Relaxed structures from a DFT study of an O vacancy near the interface of SiO2 on Si0.75Ge0.25(001) strained to Si

They can include metastable forms and reference structures, such as a clean host or a free molecule. Learned potentials proposed many of the starting structures, and made any amorphous part.

A periodic cell (Ge40H12O137Si226), relaxed in HSE06:
415
Lattice="10.8886 10.8886 0 -10.8886 10.8886 0 0.5327 0.1803 30.2467" pbc="T T T"
O -8.06 8.192 0.168
O 2.828 8.197 0.175
O -2.548 2.711 0.273
O -2.56 13.6 0.27
Si 1.671 7.103 0.612
Si -6.937 9.311 0.638
Si 3.949 9.319 0.645
Si -6.477 15.02 0.62
Si 4.416 15.012 0.638
Si 1.669 17.987 0.604
Si -9.587 12.154 0.716
Si 1.291 12.162 0.71
Si -1.427 3.779 0.845
Si -3.418 7.375 0.784
Si -1.729 9.113 0.756
Si -3.638 12.453 0.765
Si 7.263 12.456 0.774
Si -1.447 14.673 0.845
Si -3.421 18.27 0.784
Si -1.727 20.003 0.752
Si 2.835 5.424 1.857
Si 2.829 16.308 1.858
Si -2.553 5.518 1.986
Si -5.295 8.198 1.956
Si 0.103 8.205 1.978
Si 5.594 8.205 1.958
Si -8.054 10.912 1.984
Si 2.827 10.921 1.982
Si -5.214 13.654 2.043
Si -2.566 16.411 1.989
Si 0.103 19.09 1.974
Si -2.593 10.851 2.102
Si 8.306 10.852 2.105
Si 5.687 13.656 2.055
Si 0.075 2.608 2.177
Si 0.059 13.497 2.172
Si 1.523 4.07 3.319
Si -6.677 6.777 3.269
Si 4.214 6.782 3.269
Si -6.672 12.29 3.326
Si 4.217 12.294 3.325
Si 1.514 14.954 3.317
Si -3.884 4.145 3.401
Si -1.18 6.807 3.385
Si -9.409 9.543 3.352
Si -4.025 9.548 3.414
Si 1.478 9.55 3.353
Si 6.868 9.552 3.413
Si -3.897 15.032 3.396
Si -1.182 17.695 3.382
Si -1.27 12.175 3.516
Si 9.63 12.174 3.518
Si -8.012 8.166 4.669
Si -2.586 8.184 4.721
Si 2.876 8.17 4.666
Si -8.006 13.643 4.72
Si 2.88 13.645 4.719
Ge -5.349 16.336 4.747
Ge 5.543 16.335 4.748
Si -2.584 19.074 4.718
Si -2.57 2.753 4.783
Ge 0.155 5.408 4.759
Ge 0.127 10.824 4.839
Ge -5.373 10.911 4.79
Ge 5.516 10.914 4.786
Si -2.579 13.643 4.781
Ge 0.151 16.295 4.758
Ge 0.133 21.708 4.84
Ge 1.543 6.827 6.138
Si -6.726 9.5 6.143
Si 4.164 9.503 6.138
Ge 1.54 17.712 6.139
Si -1.216 4.057 6.176
Ge -3.941 6.835 6.156
Si -1.27 9.479 6.192
Ge -9.366 12.278 6.159
Ge -3.955 12.294 6.183
Ge 1.521 12.28 6.157
Ge 6.936 12.294 6.18
Si -1.221 14.946 6.174
Si -6.69 14.966 6.158
Si 4.199 14.966 6.157
Ge -3.94 17.724 6.151
Si -1.27 20.366 6.192
Si -2.575 5.42 7.526
Si 2.878 5.439 7.549
Si -5.346 8.192 7.539
Si 0.119 8.151 7.534
Si 5.545 8.194 7.531
Si -8.038 10.865 7.539
Si 2.853 10.866 7.535
Si -2.577 16.311 7.524
Si 0.116 19.038 7.535
Si 0.126 2.723 7.563
Si -2.589 10.88 7.553
Si 8.298 10.878 7.55
Si -5.338 13.646 7.554
Si 0.125 13.614 7.562
Si 5.552 13.644 7.552
Si 2.877 16.326 7.55
Si 1.519 4.062 8.895
Si -1.233 6.788 8.88
Si 4.206 6.83 8.912
Si -3.965 9.528 8.899
Si 1.486 9.506 8.887
Si 6.921 9.528 8.897
Si -6.702 12.268 8.871
Si -1.251 12.259 8.921
Si 4.188 12.266 8.87
Si 9.635 12.256 8.919
Si 1.518 14.95 8.898
Si -3.932 14.967 8.901
Si 6.957 14.961 8.901
Si -1.238 17.678 8.883
Si 4.201 17.715 8.921
Si 1.48 20.393 8.89
Si -2.588 8.152 10.225
Si -2.597 19.042 10.228
Ge 0.122 5.402 10.273
Si 2.849 8.192 10.285
Ge -5.359 10.91 10.27
Ge 0.114 10.856 10.293
Ge 5.528 10.907 10.273
Si -8.007 13.619 10.275
Si -2.591 13.631 10.303
Si 2.884 13.616 10.276
Si 8.296 13.622 10.305
Ge -5.31 16.326 10.291
Ge 0.118 16.293 10.273
Ge 5.579 16.317 10.293
Si 2.84 19.08 10.29
Ge 0.104 21.741 10.297
Si -1.281 9.464 11.642
Si -1.231 4.059 11.699
Ge -3.908 6.82 11.698
Ge 1.517 6.782 11.689
Si 9.589 9.468 11.651
Si -6.725 9.566 11.676
Si 4.164 9.564 11.683
Ge -9.358 12.249 11.68
Ge 1.537 12.248 11.686
Ge -3.998 12.3 11.715
Ge 6.887 12.293 11.723
Si 4.222 14.941 11.695
Si -6.667 14.951 11.688
Si -1.234 14.955 11.704
Ge -3.916 17.715 11.709
Ge 1.499 17.676 11.698
Si 0.144 2.709 13.045
Si 0.054 8.102 13.022
Si -5.336 8.231 12.986
Si 5.543 8.232 13.008
Si -2.653 10.81 12.983
Si 8.215 10.802 13.008
Si 0.15 13.606 13.041
Si 0.023 18.992 13.034
Si -2.551 5.417 13.097
Si 2.919 5.414 13.079
Si -8.033 10.894 13.133
Si 2.862 10.891 13.144
Si -2.556 16.315 13.106
Si 2.916 16.307 13.07
Si -5.363 13.669 13.17
Si 5.524 13.654 13.184
Si -1.27 12.168 14.239
Si 9.604 12.169 14.248
Si 1.435 9.421 14.332
Si 1.419 20.318 14.316
Si 1.555 4.036 14.406
Si 4.264 6.876 14.384
Si -4.007 9.515 14.412
Si 1.551 14.939 14.405
Si 4.267 17.77 14.36
Si -1.244 6.79 14.496
Si 6.853 9.517 14.455
Si -3.914 15.013 14.503
Si 6.974 15.013 14.499
Si -1.283 17.696 14.53
Si -6.717 12.299 14.561
Si 4.173 12.281 14.591
Si 10.885 10.742 15.585
Si 0.018 10.752 15.585
Si 2.811 8.139 15.729
Si -2.51 13.523 15.679
Si 8.36 13.518 15.694
Si 2.813 19.043 15.692
Ge 0.201 5.39 15.808
Ge -5.114 5.746 15.835
Si -2.627 8.208 15.797
Ge 0.201 16.307 15.804
Ge 5.771 5.735 15.858
Si 8.193 8.2 15.869
Ge -5.307 10.902 15.888
Si 3.012 13.856 15.946
Si 3.007 2.954 15.957
Ge 5.55 10.875 15.968
O 1.05 0.868 16.321
O 1.076 11.771 16.309
Si -0.814 14.507 16.946
Si -0.829 3.604 16.967
Si 4.203 4.587 17.084
Si 1.808 6.55 17.124
Si -6.924 9.605 17.089
Si -1.474 9.75 17.074
Si 9.393 9.747 17.09
Si -3.588 12.039 17.125
Si 4.207 15.49 17.068
Si 1.822 17.465 17.109
Si 3.959 9.534 17.194
Si 7.286 12.042 17.161
Si 0.802 12.907 17.43
O 2.307 13.521 17.445
Si 0.789 1.999 17.45
O 2.296 2.613 17.45
Ge -3.953 7.18 17.505
Ge 6.866 7.151 17.614
O -2.52 10.898 17.626
O 3.028 16.491 17.634
O 3.034 5.599 17.664
O 8.379 10.919 17.651
H -7.856 10.538 17.776
H 3.001 10.472 17.839
H -1.266 3.992 18.319
H -1.253 14.863 18.305
O 5.025 14.87 18.329
O 1.099 7.201 18.436
O -0.889 8.957 18.384
O -4.09 12.899 18.414
O -5.853 14.881 18.352
O 1.134 18.137 18.419
O -0.886 19.856 18.396
O 6.811 12.916 18.453
Si -5.553 8.567 18.621
O 0.295 1.23 18.781
Si 5.249 8.495 18.842
O 0.278 12.151 18.757
Si -4.555 14.285 19.099
Si 6.317 14.309 19.106
O -1.249 17.296 19.128
Si -0.235 18.572 19.145
O -3.345 4.487 19.156
O -1.298 6.431 19.204
Si -0.256 7.682 19.161
O -3.314 15.334 19.161
Si -2.877 6.035 19.388
Si -2.81 16.875 19.39
O -4.963 9.863 19.456
O 5.946 9.886 19.475
O -6.126 7.545 19.778
Si 0.006 12.185 20.342
Si 0.031 1.265 20.368
O 0.156 8.185 20.642
O -5.037 13.974 20.591
O 5.824 14.029 20.601
O 0.151 19.049 20.64
O -1.579 12.137 20.72
O 9.336 12.108 20.751
O 0.676 2.635 20.892
Si -5.264 10.431 20.947
O 0.672 10.831 20.942
O 0.658 13.546 20.881
O -3.14 6.339 20.972
Si 5.649 10.453 20.968
O -10.193 10.802 20.978
O -6.277 11.682 20.998
O 4.644 11.71 21.029
O -2.955 17.144 20.997
Si 4.646 7.741 21.102
O -7.627 13.886 21.212
O 3.243 13.882 21.252
O 3.137 7.222 21.428
Si -6.312 7.691 21.385
Si -6.184 13.235 21.445
Si 4.704 13.265 21.468
O 1.627 5.002 21.599
Si 0.011 9.496 21.575
O 7.039 10.944 21.598
O -3.875 10.955 21.554
O 1.594 15.892 21.63
Si 0.036 20.345 21.599
O 3.055 18.179 21.742
Si 1.793 3.385 21.772
O -5.948 9.221 21.786
O 4.941 9.217 21.758
O 9.344 9.732 21.839
O -1.575 9.754 21.79
Si -2.319 11.189 21.817
Si 1.768 14.273 21.789
O 5.607 6.691 21.879
Si 8.6 11.167 21.856
O -5.345 6.71 22.217
Si -3.849 17.002 22.344
Si -3.853 6.137 22.416
Si 2.425 6.147 22.414
Si 2.333 16.988 22.559
O -3.961 15.465 22.848
O -3.897 4.581 22.879
O 0.717 9.269 22.998
O -5.697 13.415 22.978
O 5.209 13.45 22.994
O 0.766 20.062 23.002
O 1.541 2.876 23.277
O 3.55 5.364 23.282
O 8.761 11.845 23.303
O -2.159 11.859 23.268
O 1.486 13.75 23.287
O 3.468 16.153 23.354
O 1.475 6.852 23.502
O -3.139 6.984 23.597
O -3.265 17.861 23.593
O 1.337 17.603 23.662
Si -4.718 14.399 23.812
Si 6.207 14.411 23.831
H 1.944 3.326 24.024
H 1.937 14.15 24.035
Si 0.704 8.12 24.125
Si 0.627 18.958 24.169
O -0.915 18.625 24.412
O -0.792 7.676 24.468
O -3.694 13.474 24.646
Si -2.805 12.125 24.714
Si 8.097 12.117 24.74
O 7.214 13.468 24.663
Si 3.91 5.172 24.836
Si -2.256 7.24 24.928
O -5.601 15.233 24.882
O 5.335 15.258 24.899
Si 3.919 16.019 24.886
Si -2.345 18.12 24.904
O -3.706 10.838 25.152
O 7.186 10.835 25.171
O 2.69 4.302 25.478
O 4.073 6.603 25.545
O 1.393 8.669 25.459
O 1.283 19.503 25.523
O 2.745 15.116 25.553
O 4.057 17.474 25.554
O -1.573 12.369 25.729
O -2.175 16.73 25.734
O -2.155 5.852 25.769
O 9.32 12.361 25.764
O -2.863 8.429 25.861
O 7.946 8.39 25.874
O -5.402 8.813 25.946
O 5.436 8.859 25.972
H -8.118 10.603 26.009
Si -3.977 9.578 26.142
H 2.844 10.634 26.111
Si 6.883 9.581 26.159
O 0.763 2.729 26.376
O 0.762 13.595 26.397
Si -6.336 7.675 26.641
Si -8.774 9.447 26.631
Si 2.146 9.461 26.648
Si 4.543 7.681 26.654
Si 2.034 3.63 26.8
Si -0.72 2.267 26.875
Si -0.737 13.148 26.861
Si 2.04 14.469 26.853
O -1.519 3.641 27.226
Si -1.914 5.218 27.237
O -7.636 8.436 27.233
O -1.53 14.527 27.202
Si -1.907 16.109 27.206
O 3.235 8.41 27.272
O -7.736 13.59 27.496
O -3.966 10.205 27.644
O 3.129 13.523 27.572
O -5.528 15.051 27.647
O 6.93 10.199 27.662
O 5.305 15.05 27.661
O 1.622 4.818 27.801
O -5.506 6.843 27.767
O 5.394 6.846 27.762
O 1.069 9.963 27.751
O 1.636 15.67 27.84
O 1.102 20.867 27.778
O -0.679 16.938 27.893
O -0.707 6.055 27.951
O -5.54 12.348 27.992
O 5.373 12.348 27.996
O -0.512 1.213 28.095
O -3.287 5.389 28.061
O -0.553 12.084 28.078
O -3.259 16.308 28.06
Si -6.307 13.749 28.227
Si 4.575 13.726 28.258
Si -4.842 16.361 28.329
Si 6.02 16.351 28.334
Si -4.736 11.137 28.722
Si 6.163 11.136 28.736
Si 0.585 5.551 28.795
Si 0.131 10.783 28.781
Si 11.033 10.787 28.797
Si 0.582 16.438 28.787
O -0.962 9.767 29.426
O 9.928 9.768 29.42
O 1.396 6.738 29.528
O 1.392 17.629 29.518
H -3.168 7.314 29.599
O -5.767 10.202 29.551
O 5.121 10.21 29.56
H -3.17 18.211 29.598
O -3.668 11.846 29.698
O 7.231 11.841 29.713
O 4.413 14.037 29.84
O -6.501 14.07 29.805
O 0.037 4.473 29.856
O -0.003 15.386 29.853
O -5.104 16.271 29.933
O 5.769 16.269 29.939
H 2.393 2.375 29.98
H 2.387 13.299 30.003
O -9.922 11.243 30.106
O 0.978 11.26 30.066
